Relaxed structures from a DFT study of Mn on B's site at the intrinsic stacking fault on (111) in BN (F-43m)

They can include metastable forms and reference structures, such as a clean host or a free molecule. Learned potentials proposed many of the starting structures, and made any amorphous part.

A guest at one site (B131MnN132, charge -1, net moment 5 μB), relaxed in r2SCAN:
264
Lattice="7.6573 -4.4209 0 0 8.8419 0 0 0 22.9619" pbc="T T T"
N 3.83 -2.211 1.555
N 6.382 -2.211 1.555
N 0 -0.001 1.555
N 2.553 -0.001 1.555
N 5.106 -0.001 1.555
N 1.277 2.21 1.555
N 3.829 2.209 1.555
N 6.381 2.209 1.555
N 0 4.421 1.555
N 2.553 4.421 1.555
N 5.105 4.42 1.555
N 1.277 6.631 1.555
B 5.106 -2.948 2.073
B 1.277 -0.737 2.073
B 3.829 -0.738 2.072
B 6.382 -0.738 2.073
B 0.001 1.473 2.073
B 2.553 1.473 2.073
B 5.105 1.473 2.073
B 1.277 3.684 2.072
B 3.829 3.683 2.073
B 6.381 3.683 2.072
B 0 5.894 2.073
B 2.553 5.894 2.073
N 5.106 -2.948 3.633
N 1.277 -0.737 3.633
N 3.829 -0.738 3.633
N 6.382 -0.738 3.633
N 0.001 1.473 3.633
N 2.553 1.473 3.633
N 5.105 1.473 3.633
N 1.277 3.684 3.633
N 3.829 3.683 3.633
N 6.381 3.683 3.633
N 0 5.894 3.633
N 2.553 5.894 3.633
B 6.382 -3.685 4.153
B 2.553 -1.474 4.153
B 5.106 -1.474 4.153
B 1.277 0.736 4.154
B 3.829 0.736 4.153
B 6.382 0.736 4.153
B 0.001 2.946 4.153
B 2.553 2.946 4.153
B 5.105 2.946 4.153
B 1.277 5.157 4.153
B 3.829 5.157 4.153
B 0.001 7.368 4.153
N 6.382 -3.685 5.71
N 2.553 -1.474 5.71
N 5.106 -1.474 5.71
N 1.277 0.736 5.711
N 3.829 0.736 5.71
N 6.382 0.736 5.709
N 0.001 2.946 5.71
N 2.553 2.946 5.71
N 5.105 2.946 5.71
N 1.277 5.157 5.71
N 3.829 5.157 5.709
N 0.001 7.368 5.71
B 3.829 -2.211 6.232
B 6.382 -2.211 6.233
B 0.001 -0.001 6.234
B 2.553 -0.001 6.234
B 5.105 -0.001 6.232
B 1.277 2.209 6.234
B 3.829 2.21 6.233
B 6.382 2.21 6.232
B 0 4.42 6.232
B 2.553 4.42 6.232
B 5.105 4.42 6.232
B 1.277 6.631 6.233
N 3.829 -2.211 7.785
N 6.382 -2.211 7.787
N 0.001 -0.001 7.788
N 2.553 -0.001 7.788
N 5.105 0 7.785
N 1.277 2.21 7.788
N 3.829 2.21 7.787
N 6.382 2.21 7.785
N 0 4.42 7.785
N 2.553 4.42 7.785
N 5.105 4.421 7.785
N 1.277 6.631 7.787
B 5.105 -2.947 8.31
B 1.277 -0.737 8.316
B 3.83 -0.738 8.31
B 6.38 -0.737 8.31
B 0.001 1.472 8.316
B 2.552 1.472 8.316
B 5.106 1.474 8.31
B 1.277 3.684 8.31
B 3.83 3.684 8.31
B 6.381 3.683 8.31
B 0.001 5.893 8.31
B 2.553 5.893 8.31
N 5.103 -2.947 9.86
N 3.832 -0.739 9.858
N 6.38 -0.736 9.86
N -0.001 1.474 9.868
N 2.554 1.474 9.868
N 5.108 1.474 9.86
N 1.277 3.687 9.858
N 3.831 3.685 9.86
N 6.379 3.682 9.858
N 0 5.891 9.86
N 2.553 5.891 9.86
N 1.277 8.103 9.868
B 5.106 -1.475 10.394
B 1.277 0.736 10.415
B 3.836 0.734 10.391
B 6.382 0.736 10.392
B 5.105 2.946 10.394
B 7.652 2.942 10.391
B -0.001 2.953 10.391
B 2.554 2.953 10.391
B 1.277 5.158 10.394
B 3.829 5.157 10.392
B 6.375 5.155 10.391
B 2.558 7.363 10.391
N 7.652 -1.455 11.943
N 3.849 0.732 11.943
N 7.644 2.932 11.943
N 2.559 2.966 11.943
N 6.362 5.152 11.943
N 2.567 7.353 11.943
N 5.105 -1.474 11.962
N 1.277 0.736 11.984
N 6.382 0.736 11.956
N 5.106 2.947 11.962
N 1.277 5.157 11.962
N 3.829 5.157 11.956
B 7.604 -2.917 12.486
B 3.827 -0.736 12.491
B 6.374 -0.727 12.498
B 2.606 1.504 12.486
B 5.119 1.474 12.498
B 7.652 1.461 12.498
B 1.277 3.681 12.491
B 3.837 3.694 12.498
B 6.383 3.684 12.491
B 2.558 5.882 12.498
B 5.092 5.895 12.498
B 1.277 8.043 12.486
N 7.416 -2.808 13.967
N 2.795 1.613 13.967
N 1.277 7.825 13.967
N 3.819 -0.732 14.062
N 6.348 -0.699 14.075
N 7.641 1.424 14.075
N 5.156 1.483 14.075
N 1.277 3.671 14.062
N 3.863 3.722 14.075
N 6.392 3.689 14.062
N 2.57 5.845 14.075
N 5.055 5.904 14.075
B 6.344 -3.655 14.579
B 5.086 -1.463 14.593
B 7.613 -1.456 14.579
Mn 1.277 0.736 14.608
B 6.382 0.736 14.6
B 3.867 0.766 14.579
B 2.598 2.965 14.579
B 5.124 2.958 14.593
B 1.277 5.135 14.593
B 3.829 5.157 14.6
B 0.007 7.32 14.579
B 2.546 7.32 14.579
N 6.38 -3.678 16.173
N 5.098 -1.47 16.168
N 7.651 -1.477 16.173
N 3.83 0.743 16.173
N 6.382 0.736 16.176
N 2.56 2.944 16.173
N 5.113 2.951 16.168
N 1.277 5.148 16.168
N 3.829 5.157 16.176
N 0.006 7.363 16.173
N 2.547 7.363 16.173
N 1.277 0.736 16.461
B 6.38 -2.21 16.686
B 0.003 0.001 16.743
B 2.55 0.001 16.743
B 5.102 0.003 16.688
B 1.277 2.206 16.743
B 3.831 2.211 16.686
B 6.387 2.211 16.688
B -0.001 4.415 16.688
B 2.554 4.415 16.688
B 5.109 4.424 16.688
B 1.277 6.628 16.686
B 3.824 6.632 16.688
N 3.831 -2.212 18.267
N 6.381 -2.211 18.266
N 2.578 -0.015 18.313
N 5.107 -0.002 18.267
N 1.277 2.238 18.313
N 3.83 2.21 18.266
N 6.379 2.209 18.267
N 0.001 4.422 18.267
N 2.553 4.422 18.267
N 5.104 4.419 18.267
N 7.633 4.406 18.313
N 1.277 6.63 18.266
B 7.654 -2.946 18.798
B 3.837 -0.742 18.799
B 6.383 -0.737 18.778
B 2.556 1.475 18.798
B 5.105 1.472 18.778
B 1.277 3.693 18.799
B 3.828 3.684 18.778
B 6.373 3.679 18.799
B -0.001 5.895 18.778
B 2.554 5.895 18.778
B 5.106 5.893 18.778
B 1.277 8.1 18.798
N 7.655 -2.946 20.364
N 3.837 -0.742 20.365
N 6.383 -0.738 20.353
N 2.556 1.475 20.364
N 5.105 1.472 20.353
N 1.277 3.693 20.365
N 3.828 3.683 20.353
N 6.373 3.679 20.365
N 0 5.895 20.353
N 2.554 5.895 20.353
N 5.106 5.893 20.353
N 1.277 8.101 20.364
B 2.555 -1.476 20.873
B 5.109 -1.476 20.872
B 1.277 0.736 20.873
B 3.832 0.735 20.873
B 6.382 0.736 20.866
B 0 2.949 20.873
B 2.553 2.949 20.873
B 5.102 2.945 20.872
B 7.655 2.945 20.873
B 1.277 5.161 20.872
B 3.829 5.157 20.866
B 6.379 5.156 20.873
N 2.554 -1.475 22.439
N 5.108 -1.476 22.439
N 1.277 0.736 22.439
N 3.83 0.736 22.439
N 6.382 0.736 22.435
N 0 2.948 22.439
N 2.553 2.948 22.439
N 5.103 2.945 22.439
N 1.277 5.16 22.439
N 3.829 5.157 22.435
N 6.38 5.157 22.439
N 0 7.367 22.439
B 3.83 -2.212 22.953
B 6.382 -2.211 22.955
B 2.554 -0.001 22.954
B 5.106 -0.001 22.953
B 1.277 2.21 22.954
B 3.829 2.209 22.955
B 6.381 2.209 22.953
B 0.001 4.421 22.953
B 2.553 4.421 22.953
B 5.104 4.42 22.953
B 1.277 6.631 22.955
B 0 8.841 22.954

A guest at one site (B131MnN132, charge -1, net moment 5 μB), relaxed in r2SCAN:
264
Lattice="7.6573 -4.4209 0 0 8.8419 0 0 0 22.9619" pbc="T T T"
N 6.381 -2.21 1.534
N 0.002 0.001 1.531
N 2.553 0 1.535
N 5.103 0.001 1.531
N 1.277 2.21 1.535
N 3.829 2.21 1.535
N 6.382 2.211 1.534
N 0 4.421 1.534
N 2.553 4.418 1.531
N 5.106 4.421 1.534
N 1.277 6.63 1.534
N 3.829 6.63 1.534
B 5.105 -2.948 2.06
B 1.277 -0.737 2.059
B 3.828 -0.737 2.059
B 6.377 -0.734 2.056
B 0.001 1.474 2.059
B 2.553 1.473 2.063
B 5.105 1.474 2.059
B 1.277 3.683 2.059
B 3.829 3.683 2.059
B 6.386 3.686 2.056
B 0 5.894 2.06
B 2.553 5.889 2.056
N 5.105 -2.948 3.613
N 1.278 -0.739 3.609
N 3.827 -0.739 3.609
N 6.372 -0.732 3.603
N 0 1.476 3.609
N 2.553 1.473 3.617
N 5.106 1.476 3.609
N 1.274 3.683 3.609
N 3.831 3.683 3.609
N 6.391 3.689 3.603
N 0 5.894 3.613
N 2.553 5.884 3.603
B 6.386 -3.68 4.138
B 5.1 -1.472 4.138
B 7.643 -1.466 4.126
B 1.277 0.737 4.145
B 3.829 0.737 4.145
B 6.377 0.741 4.138
B 2.553 2.947 4.145
B 5.12 2.955 4.126
B 1.275 5.152 4.138
B 3.83 5.152 4.138
B 0.006 7.37 4.138
B 2.553 7.351 4.126
N 6.387 -3.676 5.693
N 5.095 -1.474 5.693
N 7.626 -1.456 5.655
N 1.273 0.734 5.697
N 3.833 0.734 5.697
N 6.376 0.745 5.693
N 2.553 2.952 5.697
N 5.137 2.965 5.655
N 1.272 5.149 5.693
N 3.834 5.149 5.693
N 2.553 7.331 5.655
N 0.01 7.368 5.693
B 6.367 -2.201 6.217
B 0.007 0.004 6.224
B 2.553 -0.05 6.209
B 5.098 0.004 6.224
B 7.642 0.007 6.217
B 1.234 2.235 6.209
B 3.872 2.235 6.209
B 6.395 2.22 6.217
B 2.553 4.412 6.224
B 5.121 4.428 6.217
B 1.278 6.614 6.217
B 3.827 6.614 6.217
N 2.553 -0.263 7.69
N 1.049 2.342 7.69
N 4.056 2.342 7.69
N 6.335 -2.198 7.786
N 0.01 0.005 7.782
N 5.096 0.005 7.782
N 7.623 0.034 7.786
N 6.428 2.223 7.786
N 2.553 4.41 7.782
N 5.14 4.455 7.786
N 1.264 6.584 7.786
N 3.841 6.584 7.786
B 5.105 -2.948 8.304
B 7.621 -2.917 8.29
B 3.821 -0.784 8.29
B 6.362 -0.726 8.305
Mn 2.553 1.473 8.321
B 5.142 1.504 8.29
B 1.232 3.7 8.29
B 3.874 3.7 8.29
B 6.401 3.695 8.305
B 0 5.894 8.304
B 2.553 5.872 8.306
B 1.285 8.058 8.29
N 5.105 -2.948 9.884
N 7.656 -2.94 9.886
N 3.823 -0.742 9.886
N 6.374 -0.733 9.882
N 5.106 1.481 9.886
N 1.269 3.681 9.886
N 3.836 3.681 9.886
N 6.389 3.688 9.882
N 0 5.894 9.884
N 2.553 5.886 9.882
N 1.282 8.1 9.886
N 2.553 1.473 10.167
B 6.384 -3.68 10.403
B 5.1 -1.474 10.403
B 7.655 -1.473 10.405
B 6.378 0.741 10.403
B 5.107 2.948 10.405
B 1.274 5.152 10.403
B 3.831 5.152 10.403
B 0.006 7.368 10.403
B 2.553 7.366 10.405
B 1.279 0.738 10.458
B 3.827 0.738 10.458
B 2.553 2.944 10.458
N 2.553 -1.472 11.997
N 5.108 -1.476 11.994
N 1.253 0.723 12.041
N 3.853 0.723 12.041
N 6.385 0.736 11.994
N 0.002 2.946 11.997
N 5.104 2.946 11.997
N 7.655 2.945 11.994
N 2.553 2.975 12.041
N 1.276 5.161 11.994
N 3.83 5.161 11.994
N 6.378 5.157 11.994
B 7.651 -2.951 12.53
B 5.105 -2.948 12.513
B 3.835 -0.741 12.53
B 6.384 -0.738 12.514
B 2.553 1.473 12.539
B 5.112 1.47 12.53
B 1.276 3.691 12.53
B 3.829 3.691 12.53
B 6.379 3.682 12.514
B 0 5.894 12.513
B 2.553 5.897 12.514
B 1.27 8.101 12.53
N 5.105 -2.948 14.099
N 7.653 -2.945 14.109
N 3.829 -0.742 14.109
N 6.38 -0.736 14.1
N 2.553 1.473 14.113
N 5.11 1.476 14.109
N 1.272 3.687 14.109
N 3.833 3.687 14.109
N 6.383 3.685 14.1
N 0 5.894 14.099
N 2.553 5.893 14.1
N 1.276 8.099 14.109
B 6.38 -3.684 14.619
B 5.105 -1.475 14.619
B 7.655 -1.472 14.622
B 1.275 0.736 14.624
B 3.831 0.736 14.624
B 6.383 0.737 14.619
B 2.553 2.949 14.624
B 5.108 2.949 14.622
B 1.275 5.158 14.619
B 3.83 5.158 14.619
B 0 7.367 14.619
B 2.553 7.364 14.622
N 5.106 -1.475 16.186
N 7.656 -1.473 16.187
N 1.275 0.736 16.187
N 3.83 0.736 16.187
N 6.383 0.736 16.186
N 2.553 2.948 16.187
N 5.106 2.948 16.187
N 7.657 2.946 16.186
N 1.276 5.159 16.186
N 3.829 5.159 16.186
N 6.38 5.157 16.186
N 2.553 7.367 16.187
B 3.829 -2.211 16.702
B 6.381 -2.211 16.702
B 2.553 -0.001 16.702
B 5.106 -0.001 16.701
B 1.276 2.211 16.702
B 3.829 2.211 16.702
B 6.382 2.21 16.702
B 0 4.421 16.702
B 2.553 4.422 16.701
B 5.105 4.421 16.702
B 7.657 4.42 16.701
B 1.276 6.631 16.702
N 3.829 -2.211 18.265
N 6.381 -2.211 18.265
N 0 -0.001 18.265
N 2.553 0 18.265
N 5.106 -0.001 18.265
N 1.276 2.21 18.265
N 3.829 2.21 18.265
N 6.381 2.21 18.265
N 0 4.421 18.265
N 2.553 4.421 18.265
N 5.105 4.421 18.265
N 1.276 6.631 18.265
B 5.105 -2.948 18.783
B 1.276 -0.737 18.782
B 3.829 -0.737 18.782
B 6.382 -0.737 18.783
B 0 1.473 18.782
B 2.553 1.473 18.782
B 5.105 1.473 18.782
B 1.277 3.684 18.782
B 3.829 3.684 18.782
B 6.381 3.684 18.783
B 0 5.894 18.783
B 2.553 5.895 18.783
N 5.105 -2.948 20.342
N 1.276 -0.737 20.342
N 3.829 -0.737 20.342
N 6.381 -0.737 20.343
N 0 1.473 20.342
N 2.553 1.473 20.342
N 5.105 1.473 20.342
N 1.277 3.684 20.342
N 3.829 3.684 20.342
N 6.381 3.684 20.343
N 0 5.894 20.342
N 2.553 5.894 20.343
B 6.381 -3.684 20.863
B 2.553 -1.474 20.863
B 5.105 -1.474 20.863
B 1.277 0.737 20.862
B 3.829 0.737 20.862
B 6.381 0.737 20.863
B 0 2.947 20.863
B 2.553 2.947 20.862
B 5.105 2.947 20.863
B 1.276 5.158 20.863
B 3.829 5.158 20.863
B 0 7.368 20.863
N 6.381 -3.684 22.419
N 2.553 -1.474 22.42
N 5.105 -1.474 22.419
N 1.277 0.737 22.419
N 3.828 0.737 22.419
N 6.381 0.737 22.419
N 0 2.947 22.42
N 2.553 2.946 22.419
N 5.105 2.947 22.42
N 1.276 5.157 22.419
N 3.829 5.157 22.419
N 0 7.368 22.419
B 3.829 -2.211 22.942
B 6.381 -2.211 22.942
B 0.001 0 22.941
B 2.553 0 22.942
B 5.104 0 22.941
B 1.277 2.21 22.942
B 3.829 2.21 22.942
B 6.382 2.21 22.942
B 0 4.421 22.942
B 2.553 4.42 22.941
B 5.105 4.421 22.942
B 1.276 6.631 22.942

A guest at one site (B131MnN132, charge -1, net moment 5 μB), relaxed in r2SCAN:
264
Lattice="7.6573 -4.4209 0 0 8.8419 0 0 0 22.9619" pbc="T T T"
N 3.822 -2.206 1.545
N 6.375 -2.213 1.549
N 2.554 0.007 1.549
N 5.105 0 1.549
N 1.284 2.208 1.549
N 3.836 2.215 1.545
N 6.387 2.206 1.549
N 0.001 4.413 1.545
N 2.553 4.421 1.549
N 5.104 4.428 1.549
N 1.271 6.627 1.549
N 0.001 0 1.842
B 5.103 -2.946 2.062
B 1.275 -0.736 2.12
B 3.826 -0.733 2.063
B 6.38 -0.742 2.063
B 0.001 1.471 2.12
B 2.555 1.475 2.062
B 5.11 1.475 2.063
B 1.278 3.679 2.063
B 3.833 3.688 2.063
B 6.384 3.685 2.12
B 0.001 5.892 2.062
B 2.548 5.896 2.063
N 5.104 -2.947 3.642
N 3.831 -0.738 3.642
N 6.382 -0.734 3.642
N 2.554 1.474 3.642
N 5.103 1.472 3.642
N 1.277 3.687 3.642
N 3.827 3.683 3.642
N 0.001 5.894 3.642
N 2.555 5.893 3.642
N 1.302 -0.751 3.689
N 0.001 1.503 3.689
N 6.356 3.67 3.689
B 6.378 -3.682 4.174
B 2.562 -1.479 4.174
B 5.107 -1.473 4.154
B 1.28 0.739 4.174
B 3.829 0.735 4.154
B 6.38 0.738 4.154
B 2.552 2.948 4.154
B 5.097 2.942 4.174
B 0.001 2.957 4.174
B 1.278 5.159 4.154
B 3.829 5.156 4.154
B 0.001 7.364 4.174
N 6.379 -3.682 5.739
N 2.561 -1.478 5.74
N 5.107 -1.473 5.728
N 1.279 0.738 5.739
N 3.829 0.736 5.728
N 6.381 0.738 5.728
N 2.552 2.947 5.728
N 5.097 2.943 5.74
N 0.001 2.957 5.74
N 1.278 5.159 5.728
N 3.83 5.157 5.728
N 0.001 7.365 5.739
B 3.833 -2.212 6.247
B 6.382 -2.207 6.248
B 0.001 0 6.248
B 2.556 -0.001 6.248
B 5.105 0 6.241
B 1.277 2.214 6.248
B 3.826 2.209 6.247
B 6.379 2.209 6.248
B 0.001 4.425 6.247
B 2.553 4.421 6.241
B 5.103 4.42 6.248
B 1.279 6.63 6.248
N 3.832 -2.212 7.813
N 6.381 -2.209 7.814
N 0.001 0 7.814
N 2.554 0 7.814
N 5.105 0 7.81
N 1.277 2.212 7.814
N 3.827 2.209 7.813
N 6.381 2.21 7.814
N 0.001 4.424 7.813
N 2.553 4.421 7.81
N 5.104 4.42 7.814
N 1.278 6.631 7.814
B 5.106 -2.947 8.329
B 1.277 -0.737 8.328
B 3.83 -0.737 8.327
B 6.382 -0.736 8.327
B 0.001 1.474 8.328
B 2.553 1.473 8.329
B 5.104 1.473 8.327
B 1.277 3.685 8.327
B 3.828 3.684 8.327
B 6.381 3.684 8.328
B 0.001 5.895 8.329
B 2.554 5.894 8.327
N 5.106 -2.947 9.891
N 1.277 -0.737 9.891
N 3.83 -0.737 9.89
N 6.382 -0.736 9.89
N 0.001 1.474 9.891
N 2.553 1.473 9.891
N 5.105 1.473 9.89
N 1.277 3.685 9.89
N 3.829 3.684 9.89
N 6.381 3.684 9.891
N 0.001 5.895 9.891
N 2.553 5.894 9.89
B 6.382 -3.684 10.413
B 2.553 -1.474 10.413
B 5.106 -1.474 10.413
B 1.277 0.737 10.413
B 3.829 0.737 10.413
B 6.382 0.737 10.413
B 0.001 2.948 10.413
B 2.553 2.947 10.413
B 5.105 2.947 10.413
B 1.277 5.158 10.413
B 3.829 5.158 10.413
B 0.001 7.368 10.413
N 6.382 -3.684 11.985
N 2.553 -1.474 11.985
N 5.105 -1.474 11.985
N 1.277 0.737 11.985
N 3.829 0.737 11.985
N 6.382 0.737 11.985
N 0.001 2.947 11.985
N 2.553 2.947 11.985
N 5.105 2.947 11.985
N 1.277 5.158 11.985
N 3.829 5.158 11.985
N 0.001 7.368 11.985
B 5.105 -2.947 12.513
B 1.277 -0.737 12.513
B 3.829 -0.737 12.513
B 6.382 -0.737 12.513
B 0.001 1.474 12.513
B 2.553 1.474 12.513
B 5.105 1.474 12.513
B 1.277 3.684 12.513
B 3.829 3.684 12.513
B 6.382 3.684 12.513
B 0.001 5.895 12.513
B 2.553 5.895 12.513
N 5.105 -2.947 14.081
N 1.276 -0.736 14.08
N 3.829 -0.737 14.08
N 6.382 -0.737 14.08
N 0.001 1.473 14.08
N 2.553 1.474 14.081
N 5.106 1.474 14.08
N 1.277 3.684 14.08
N 3.829 3.684 14.08
N 6.382 3.684 14.08
N 0.001 5.895 14.081
N 2.553 5.895 14.08
B 6.382 -3.684 14.607
B 2.552 -1.473 14.606
B 5.105 -1.473 14.607
B 1.276 0.737 14.607
B 3.829 0.737 14.607
B 6.381 0.737 14.607
B 0.001 2.946 14.606
B 2.553 2.948 14.607
B 5.106 2.948 14.606
B 1.277 5.158 14.607
B 3.829 5.158 14.607
B 0.001 7.369 14.607
N 6.382 -3.684 16.16
N 2.551 -1.472 16.156
N 5.105 -1.473 16.159
N 1.276 0.737 16.16
N 3.83 0.737 16.159
N 6.382 0.736 16.159
N 0.001 2.945 16.156
N 2.554 2.948 16.159
N 5.107 2.948 16.156
N 1.277 5.157 16.159
N 3.828 5.158 16.159
N 0.001 7.369 16.16
B 3.825 -2.208 16.681
B 6.382 -2.211 16.685
B 0.001 0 16.689
B 2.552 0 16.685
B 5.105 0 16.685
B 1.277 2.21 16.685
B 3.834 2.213 16.681
B 6.382 2.211 16.685
B 0.001 4.416 16.681
B 2.553 4.421 16.685
B 5.106 4.421 16.685
B 1.276 6.632 16.685
N 3.82 -2.205 18.228
N 6.379 -2.211 18.235
N 0.001 0 18.242
N 2.554 0.002 18.235
N 5.105 0 18.239
N 1.279 2.21 18.235
N 3.838 2.216 18.228
N 6.383 2.209 18.235
N 0.001 4.41 18.228
N 2.553 4.421 18.239
N 5.105 4.423 18.235
N 1.275 6.63 18.235
B 5.091 -2.939 18.751
B 1.277 -0.737 18.771
B 3.825 -0.733 18.763
B 6.38 -0.742 18.763
B 0 1.474 18.771
B 2.567 1.482 18.751
B 5.111 1.475 18.763
B 1.278 3.679 18.763
B 3.833 3.688 18.763
B 6.382 3.684 18.771
B 0 5.878 18.751
B 2.547 5.896 18.763
N 5.074 -2.929 20.281
N 1.28 -0.739 20.322
N 3.824 -0.729 20.318
N 6.377 -0.745 20.318
N 0.001 1.478 20.322
N 2.584 1.492 20.281
N 5.115 1.474 20.318
N 1.281 3.676 20.318
N 3.834 3.692 20.318
N 6.378 3.682 20.322
N 0.001 5.858 20.281
N 2.543 5.895 20.318
B 6.339 -3.66 20.835
B 2.546 -1.469 20.849
B 5.09 -1.467 20.842
B 3.843 0.747 20.842
B 6.383 0.72 20.842
B 1.319 0.761 20.835
B 0.001 2.939 20.849
B 2.568 2.954 20.842
B 5.113 2.951 20.849
B 1.275 5.141 20.842
B 3.815 5.168 20.842
B 0.001 7.319 20.835
N 6.156 -3.554 22.316
N 1.502 0.867 22.316
N 0.001 7.108 22.316
N 2.544 -1.468 22.406
N 5.071 -1.44 22.411
N 3.875 0.75 22.411
N 6.37 0.69 22.411
N 0.001 2.936 22.406
N 2.587 2.981 22.411
N 5.115 2.953 22.406
N 1.289 5.111 22.411
N 3.783 5.171 22.411
B 3.81 -2.199 22.93
B 6.337 -2.194 22.915
B 2.589 0.03 22.915
B 5.105 0 22.93
B 1.321 2.226 22.915
B 3.849 2.222 22.93
B 6.39 2.164 22.916
B 0.001 4.398 22.93
B 2.553 4.421 22.93
B 5.069 4.451 22.916
B 1.268 6.585 22.916
Mn 0 0 22.956
